Relaxed structures: R-3m Ti8C5(01-15) on Pmc21 AlGaN2(010) [wurtzite (10-10)]

1 cell of Ti8C5(01-15) on 4 of AlGaN2(010), with [2-1-10] along [100]; the film is strained by +2.7% and +0.6% in the plane and −1.2% along its normal. The learned potential PET-MAD placed the film on the substrate, for up to three pairs of terminations. DFT then relaxed up to 6 Å on each side of the interface, with the rest of the substrate held and the rest of the film rigid, and the same atoms of each slab alone.

The interface (32 Al, 25 C, 32 Ga, 64 N and 40 Ti atoms), relaxed in r2SCAN+rVV10:
193
Lattice="-6.2829 0 0 -3.1415 -10.1755 0 0 0 48" pbc="T T F"
N -6.283 -8.211 7.311
N -3.141 -8.211 7.311
N -6.283 -3.123 7.311
N -3.141 -3.123 7.311
Ga -6.283 -10.006 7.524
Ga -3.142 -10.006 7.524
Ga -6.283 -4.918 7.524
Ga -3.142 -4.918 7.524
Al -7.853 -7.644 8.073
Al -4.711 -7.644 8.073
Al -4.711 -2.557 8.073
Al -1.57 -2.557 8.073
N -7.853 -5.753 8.18
N -4.712 -5.753 8.18
N -4.712 -0.666 8.18
N -1.57 -0.666 8.18
N -7.854 -8.281 9.915
N -4.713 -8.281 9.915
N -4.713 -3.193 9.915
N -1.571 -3.193 9.915
Al -7.854 -10.164 9.999
Al -4.712 -10.164 9.999
Al -4.712 -5.076 9.999
Al -1.571 -5.076 9.999
Ga -6.283 -7.645 10.842
Ga -3.142 -7.645 10.842
N -6.283 -5.677 10.824
N -3.142 -5.677 10.824
Ga -6.283 -2.558 10.842
Ga -3.142 -2.558 10.842
N -6.283 -0.589 10.824
N -3.142 -0.589 10.824
Ga -6.283 -10.173 12.682
Ga -3.142 -10.173 12.682
N -6.283 -8.212 12.711
N -3.142 -8.212 12.711
Ga -6.283 -5.086 12.682
Ga -3.142 -5.086 12.682
N -6.283 -3.124 12.711
N -3.142 -3.124 12.711
Al -7.854 -7.631 13.583
Al -4.712 -7.631 13.583
N -7.854 -5.743 13.62
N -4.712 -5.743 13.62
Al -4.712 -2.544 13.583
Al -1.571 -2.544 13.583
N -4.712 -0.655 13.62
N -1.571 -0.655 13.62
N -7.854 -8.287 15.348
N -4.712 -8.287 15.348
N -4.712 -3.199 15.348
N -1.571 -3.199 15.348
Al -4.712 -5.088 15.386
Al -1.571 -5.088 15.386
Al -4.712 0 15.386
Al -1.571 0 15.386
Ga -6.283 -7.629 16.287
Ga -3.142 -7.629 16.287
N -6.283 -5.668 16.258
N -3.142 -5.668 16.258
Ga -6.283 -2.542 16.287
Ga -3.142 -2.542 16.287
N -6.283 -0.58 16.258
N -3.142 -0.58 16.258
Ga -6.283 -10.173 18.117
Ga -3.142 -10.173 18.117
N -6.283 -8.212 18.146
N -3.142 -8.212 18.146
Ga -6.283 -5.086 18.117
Ga -3.142 -5.086 18.117
N -6.283 -3.124 18.146
N -3.142 -3.124 18.146
Al -7.854 -7.631 19.018
Al -4.712 -7.631 19.018
Al -4.712 -2.544 19.018
Al -1.571 -2.544 19.018
N -7.854 -5.743 19.056
N -4.712 -5.743 19.056
N -4.712 -0.655 19.056
N -1.571 -0.655 19.056
N -7.854 -8.287 20.783
N -4.712 -8.287 20.783
Al -4.712 -5.088 20.821
Al -1.571 -5.088 20.821
N -4.712 -3.199 20.783
N -1.571 -3.199 20.783
Al -4.712 0 20.821
Al -1.571 0 20.821
Ga -6.283 -7.629 21.722
Ga -3.142 -7.629 21.722
N -6.283 -5.668 21.693
N -3.142 -5.668 21.693
Ga -6.283 -2.542 21.722
Ga -3.142 -2.542 21.722
N -6.283 -0.58 21.693
N -3.142 -0.58 21.693
Ga -6.296 -10.172 23.539
Ga -3.156 -10.173 23.542
N -6.321 -8.214 23.556
N -3.18 -8.212 23.562
Ga -6.231 -5.068 23.552
Ga -3.091 -5.073 23.559
N -6.233 -3.117 23.587
N -3.091 -3.121 23.587
Al -7.893 -7.61 24.407
Al -4.76 -7.611 24.41
N -7.786 -5.718 24.498
N -4.657 -5.718 24.505
Al -4.656 -2.556 24.495
Al -1.517 -2.552 24.494
N -4.725 -0.667 24.46
N -1.59 -0.662 24.468
N -8.002 -8.32 26.143
N -4.882 -8.314 26.152
Al -4.792 -0.096 26.213
Al -1.647 -0.088 26.227
Al -7.68 -4.97 26.277
Al -4.548 -4.971 26.288
N -4.543 -3.098 26.289
N -1.405 -3.097 26.283
Ga -3.308 -7.469 26.899
Ga -6.461 -7.427 26.94
N -2.95 -5.598 27.089
N -6.098 -5.561 27.16
N -6.386 -0.372 27.305
N -3.268 -0.318 27.35
Ga -6.074 -2.662 27.483
Ga -2.93 -2.682 27.486
Ti -8.204 -9.088 28.445
Ti -5.15 -9.071 28.466
C -6.733 -7.697 28.936
C -3.6 -7.734 28.885
Ti -2.278 -6.205 29.128
Ti -5.199 -6.22 29.175
Ti -3.542 -1.111 29.5
Ti -0.4 -1.161 29.563
C -3.666 -5.022 30.024
C -8.291 -10.057 30.18
C -5.118 -10.052 30.185
Ti -5.12 -3.587 30.723
Ti -2.124 -3.584 30.719
Ti -6.712 -8.735 30.807
Ti -3.555 -8.716 30.751
C -6.742 -2.237 31.313
C -3.594 -2.247 31.323
Ti -6.747 -5.87 32.032
Ti -3.608 -5.844 32.022
Ti -5.086 -0.881 31.981
Ti -2.075 -0.884 31.984
C -2.036 -4.551 32.594
C -5.172 -4.546 32.604
C -6.725 -9.647 32.682
Ti -6.744 -3.262 33.204
Ti -3.598 -3.236 33.186
Ti -8.247 -8.223 33.343
Ti -5.222 -8.22 33.349
C -6.737 -6.854 33.91
C -3.596 -6.851 33.91
Ti -5.232 -5.495 34.505
Ti -1.958 -5.496 34.505
Ti -3.595 -0.28 34.593
Ti -0.453 -0.323 34.609
C -8.309 -9.178 35.187
C -5.166 -9.178 35.188
C -6.737 -4.088 35.19
Ti -6.738 -7.851 35.767
Ti -3.595 -7.881 35.771
Ti -5.213 -2.663 35.877
Ti -1.977 -2.662 35.877
C -3.595 -1.306 36.473
C -0.453 -1.316 36.46
Ti -8.365 -10.118 37.047
Ti -5.111 -10.119 37.047
Ti -3.595 -4.92 37.122
Ti -6.734 -4.879 37.151
C -3.595 -8.68 37.719
C -5.168 -3.586 37.754
C -2.023 -3.587 37.751
Ti -8.365 -7.268 38.344
Ti -5.108 -7.267 38.346
Ti -6.737 -2.242 38.297
Ti -3.594 -2.305 38.418
C -6.735 -5.919 39.031
C -3.596 -5.924 38.978
Ti -3.593 -9.491 39.549
Ti -6.734 -9.509 39.591
Ti -5.055 -4.543 39.594
Ti -2.135 -4.546 39.589
C -3.59 -3.282 40.193
C -8.308 -8.296 40.334
C -5.162 -8.298 40.338
Ti -6.736 -6.97 40.717
Ti -3.595 -6.991 40.764

The strained slab of R-3m Ti8C5(01-15) alone (25 C and 40 Ti atoms), relaxed in r2SCAN+rVV10:
65
Lattice="-6.2829 0 0 -3.1415 -10.1755 0 0 0 25.6" pbc="T T F"
Ti -8.159 -8.894 6.563
Ti -5.125 -8.894 6.563
C -3.5 -7.664 6.997
C -6.642 -7.61 7.045
Ti -3.502 -1.076 7.738
Ti -4.97 -6.369 7.815
Ti -2.031 -6.368 7.813
Ti -0.356 -1.109 7.818
C -3.5 -4.915 8.249
C -8.221 -9.997 8.299
C -5.063 -9.998 8.297
Ti -3.499 -8.653 8.916
Ti -6.643 -8.677 8.985
Ti -4.998 -3.567 9.034
Ti -2 -3.567 9.036
C -6.642 -2.142 9.537
C -3.499 -2.168 9.552
Ti -4.998 -0.795 10.189
Ti -2.002 -0.794 10.189
Ti -6.641 -5.782 10.313
Ti -3.499 -5.776 10.313
C -6.641 -9.558 10.892
C -5.063 -4.459 10.894
C -1.936 -4.459 10.895
Ti -6.641 -3.164 11.474
Ti -3.5 -3.13 11.451
Ti -8.149 -8.149 11.579
Ti -5.132 -8.149 11.58
C -6.641 -6.777 12.161
C -3.499 -6.774 12.16
Ti -5.136 -5.419 12.755
Ti -1.862 -5.419 12.756
Ti -3.499 -0.204 12.844
Ti -0.357 -0.247 12.86
C -8.213 -9.101 13.437
C -5.07 -9.101 13.438
C -6.641 -4.011 13.441
Ti -6.642 -7.774 14.018
Ti -3.499 -7.805 14.022
Ti -5.117 -2.586 14.127
Ti -1.881 -2.585 14.127
C -6.64 -1.239 14.71
C -3.499 -1.229 14.723
Ti -8.269 -10.042 15.297
Ti -5.014 -10.042 15.298
Ti -6.638 -4.802 15.402
Ti -3.499 -4.843 15.373
C -3.499 -8.604 15.97
C -5.071 -3.509 16.004
C -1.927 -3.511 16.001
Ti -6.641 -2.166 16.547
Ti -8.269 -7.191 16.594
Ti -5.012 -7.19 16.596
Ti -3.498 -2.228 16.669
C -3.5 -5.848 17.228
C -6.639 -5.842 17.281
Ti -6.638 -9.433 17.841
Ti -3.497 -9.414 17.799
Ti -4.959 -4.466 17.844
Ti -2.039 -4.469 17.839
C -3.494 -3.206 18.444
C -8.212 -8.22 18.585
C -5.066 -8.221 18.588
Ti -6.639 -6.893 18.967
Ti -3.498 -6.914 19.015

The interface (32 Al, 25 C, 32 Ga, 64 N and 40 Ti atoms), relaxed in r2SCAN+rVV10:
193
Lattice="-6.2829 0 0 -3.1415 -10.1755 0 0 0 48" pbc="T T F"
N -6.283 -8.211 7.296
N -3.141 -8.211 7.296
N -6.283 -3.123 7.296
N -3.141 -3.123 7.296
Ga -6.283 -10.006 7.51
Ga -3.142 -10.006 7.51
Ga -6.283 -4.918 7.51
Ga -3.142 -4.918 7.51
Al -7.853 -7.644 8.059
Al -4.711 -7.644 8.059
Al -4.711 -2.557 8.059
Al -1.57 -2.557 8.059
N -7.853 -5.753 8.165
N -4.712 -5.753 8.165
N -4.712 -0.666 8.165
N -1.57 -0.666 8.165
N -7.854 -8.281 9.9
N -4.713 -8.281 9.9
N -4.713 -3.193 9.9
N -1.571 -3.193 9.9
Al -7.854 -10.164 9.984
Al -4.712 -10.164 9.984
Al -4.712 -5.076 9.984
Al -1.571 -5.076 9.984
Ga -6.283 -7.645 10.828
Ga -3.142 -7.645 10.828
N -6.283 -5.677 10.81
N -3.142 -5.677 10.81
Ga -6.283 -2.558 10.828
Ga -3.142 -2.558 10.828
N -6.283 -0.589 10.81
N -3.142 -0.589 10.81
Ga -6.283 -10.173 12.668
Ga -3.142 -10.173 12.668
N -6.283 -8.212 12.697
N -3.142 -8.212 12.697
Ga -6.283 -5.086 12.668
Ga -3.142 -5.086 12.668
N -6.283 -3.124 12.697
N -3.142 -3.124 12.697
Al -7.854 -7.631 13.569
Al -4.712 -7.631 13.569
N -7.854 -5.743 13.606
N -4.712 -5.743 13.606
Al -4.712 -2.544 13.569
Al -1.571 -2.544 13.569
N -4.712 -0.655 13.606
N -1.571 -0.655 13.606
N -7.854 -8.287 15.334
N -4.712 -8.287 15.334
N -4.712 -3.199 15.334
N -1.571 -3.199 15.334
Al -4.712 -5.088 15.371
Al -1.571 -5.088 15.371
Al -4.712 0 15.371
Al -1.571 0 15.371
N -6.283 -5.668 16.243
N -3.142 -5.668 16.243
N -6.283 -0.58 16.243
N -3.142 -0.58 16.243
Ga -6.283 -7.629 16.272
Ga -3.142 -7.629 16.272
Ga -6.283 -2.542 16.272
Ga -3.142 -2.542 16.272
Ga -6.283 -10.173 18.103
Ga -3.142 -10.173 18.103
N -6.283 -8.212 18.132
N -3.142 -8.212 18.132
Ga -6.283 -5.086 18.103
Ga -3.142 -5.086 18.103
N -6.283 -3.124 18.132
N -3.142 -3.124 18.132
Al -7.854 -7.631 19.004
Al -4.712 -7.631 19.004
N -7.854 -5.743 19.041
N -4.712 -5.743 19.041
Al -4.712 -2.544 19.004
Al -1.571 -2.544 19.004
N -4.712 -0.655 19.041
N -1.571 -0.655 19.041
N -7.854 -8.287 20.769
N -4.712 -8.287 20.769
Al -4.712 -5.088 20.806
Al -1.571 -5.088 20.806
N -4.712 -3.199 20.769
N -1.571 -3.199 20.769
Al -4.712 0 20.806
Al -1.571 0 20.806
Ga -6.283 -7.629 21.707
Ga -3.142 -7.629 21.707
N -6.283 -5.668 21.678
N -3.142 -5.668 21.678
Ga -6.283 -2.542 21.707
Ga -3.142 -2.542 21.707
N -6.283 -0.58 21.678
N -3.142 -0.58 21.678
Ga -9.394 -10.172 23.544
Ga -6.262 -10.167 23.542
Ga -6.295 -5.085 23.53
Ga -3.143 -5.078 23.523
N -6.256 -8.208 23.569
N -3.108 -8.217 23.555
N -6.305 -3.129 23.554
N -3.16 -3.124 23.56
Al -4.668 -7.636 24.439
N -4.713 -5.748 24.44
Al -4.741 -2.533 24.413
Al -1.589 -2.531 24.42
Al -7.834 -7.647 24.461
N -7.868 -5.754 24.466
N -4.679 -0.642 24.497
N -1.544 -0.638 24.471
Al -4.635 -10.056 26.234
N -7.781 -8.212 26.241
N -4.596 -8.172 26.216
Al -4.742 -5.201 26.202
Al -1.614 -5.182 26.232
N -4.816 -3.242 26.168
N -1.637 -3.239 26.179
Al -7.768 -10.096 26.298
Ga -3.242 -2.382 26.915
Ga -6.367 -2.331 26.987
N -3.019 -0.513 27.106
N -6.227 -0.444 27.096
Ga -6.189 -7.68 27.228
N -6.325 -5.563 27.277
N -3.217 -5.38 27.384
Ga -3.032 -7.887 27.489
Ti -4.87 -4.055 28.442
Ti -1.841 -3.994 28.506
C -3.37 -2.617 28.942
C -6.577 -2.654 28.954
C -5.856 -8.238 29.074
Ti -1.97 -1.064 29.082
Ti -3.338 -6.232 29.543
Ti -5.021 -1.405 29.531
Ti -6.456 -6.336 29.615
C -4.929 -5.029 30.219
C -1.797 -4.959 30.236
Ti -8.013 -8.594 30.749
Ti -4.984 -8.633 30.814
Ti -6.452 -3.635 30.807
Ti -3.437 -3.607 30.834
C -3.352 -7.356 31.343
C -4.969 -2.185 31.403
C -6.485 -7.262 31.522
Ti -8.085 -6.029 32.049
Ti -4.891 -6.013 32.025
Ti -6.475 -0.794 32.105
Ti -3.424 -0.805 32.103
C -8.084 -9.614 32.676
C -4.949 -9.616 32.72
Ti -3.299 -8.265 33.245
Ti -6.586 -8.279 33.29
Ti -1.817 -3.087 33.413
Ti -4.957 -3.041 33.39
C -8.095 -6.836 33.985
C -6.525 -1.751 33.981
C -3.382 -1.751 33.983
Ti -1.812 -0.473 34.58
Ti -4.954 -0.432 34.566
Ti -6.586 -5.434 34.671
Ti -3.32 -5.434 34.67
C -4.953 -4.072 35.26
C -1.812 -4.075 35.261
Ti -6.587 -2.702 35.838
Ti -3.32 -2.703 35.839
Ti -8.093 -7.667 35.944
Ti -4.952 -7.706 35.96
C -6.519 -6.382 36.534
C -3.387 -6.382 36.532
C -1.812 -1.279 36.524
Ti -4.953 -5.062 37.099
Ti -1.812 -5.056 37.11
Ti -6.455 -10.041 37.225
Ti -3.452 -10.042 37.224
C -8.095 -8.667 37.869
C -4.953 -8.671 37.857
Ti -6.448 -7.271 38.387
Ti -3.46 -7.27 38.384
Ti -1.811 -2.146 38.41
Ti -4.951 -2.154 38.467
C -6.525 -0.846 39.099
C -3.383 -0.845 39.101
C -4.95 -5.936 39.177
Ti -8.096 -9.716 39.577
Ti -6.428 -4.484 39.609
Ti -3.47 -4.484 39.608
Ti -4.952 -9.76 39.673
C -1.808 -3.254 40.382
C -4.949 -3.188 40.396
Ti -6.567 -1.951 40.83
Ti -3.336 -1.952 40.831

The strained slab of R-3m Ti8C5(01-15) alone (25 C and 40 Ti atoms), relaxed in r2SCAN+rVV10:
65
Lattice="-6.2829 0 0 -3.1415 -10.1755 0 0 0 25.6" pbc="T T F"
Ti -4.819 -3.762 6.548
Ti -1.623 -3.765 6.611
C -6.368 -2.472 7.037
C -3.223 -2.496 7.011
Ti -1.767 -1.182 7.731
Ti -6.405 -6.056 7.784
Ti -3.157 -6.08 7.796
Ti -4.713 -1.207 7.797
C -6.327 -9.921 8.249
C -4.785 -4.859 8.307
C -1.641 -4.776 8.393
Ti -7.826 -8.57 9.021
Ti -3.282 -3.467 8.982
Ti -6.289 -3.435 8.976
Ti -4.845 -8.613 9.083
C -3.218 -7.186 9.514
C -6.331 -7.168 9.562
C -4.788 -2.06 9.642
Ti -7.92 -5.877 10.235
Ti -4.772 -5.873 10.15
Ti -6.278 -0.653 10.339
Ti -3.266 -0.639 10.303
C -7.921 -9.464 10.931
C -4.774 -9.445 10.932
Ti -6.423 -8.089 11.505
Ti -3.141 -8.089 11.458
Ti -4.774 -2.906 11.59
Ti -1.647 -2.944 11.601
C -7.922 -6.697 12.187
C -6.352 -1.612 12.183
C -3.209 -1.612 12.185
Ti -4.781 -0.293 12.768
Ti -1.639 -0.334 12.782
Ti -6.413 -5.295 12.873
Ti -3.146 -5.295 12.872
C -4.78 -3.933 13.462
C -1.639 -3.936 13.463
Ti -6.414 -2.563 14.04
Ti -3.147 -2.564 14.041
Ti -7.92 -7.528 14.147
Ti -4.779 -7.567 14.162
C -6.346 -6.243 14.737
C -3.213 -6.243 14.734
C -1.638 -1.14 14.726
Ti -4.78 -4.923 15.301
Ti -1.639 -4.917 15.312
Ti -6.282 -9.902 15.427
Ti -3.278 -9.903 15.425
C -7.921 -8.528 16.071
C -4.78 -8.532 16.059
Ti -6.275 -7.132 16.589
Ti -3.286 -7.131 16.586
Ti -1.638 -2.007 16.613
Ti -4.778 -2.015 16.669
C -6.352 -0.707 17.301
C -3.209 -0.706 17.303
C -4.777 -5.797 17.379
Ti -7.923 -9.577 17.779
Ti -6.255 -4.345 17.811
Ti -3.297 -4.346 17.81
Ti -4.779 -9.621 17.875
C -1.635 -3.115 18.584
C -4.776 -3.049 18.598
Ti -6.394 -1.812 19.032
Ti -3.163 -1.813 19.033
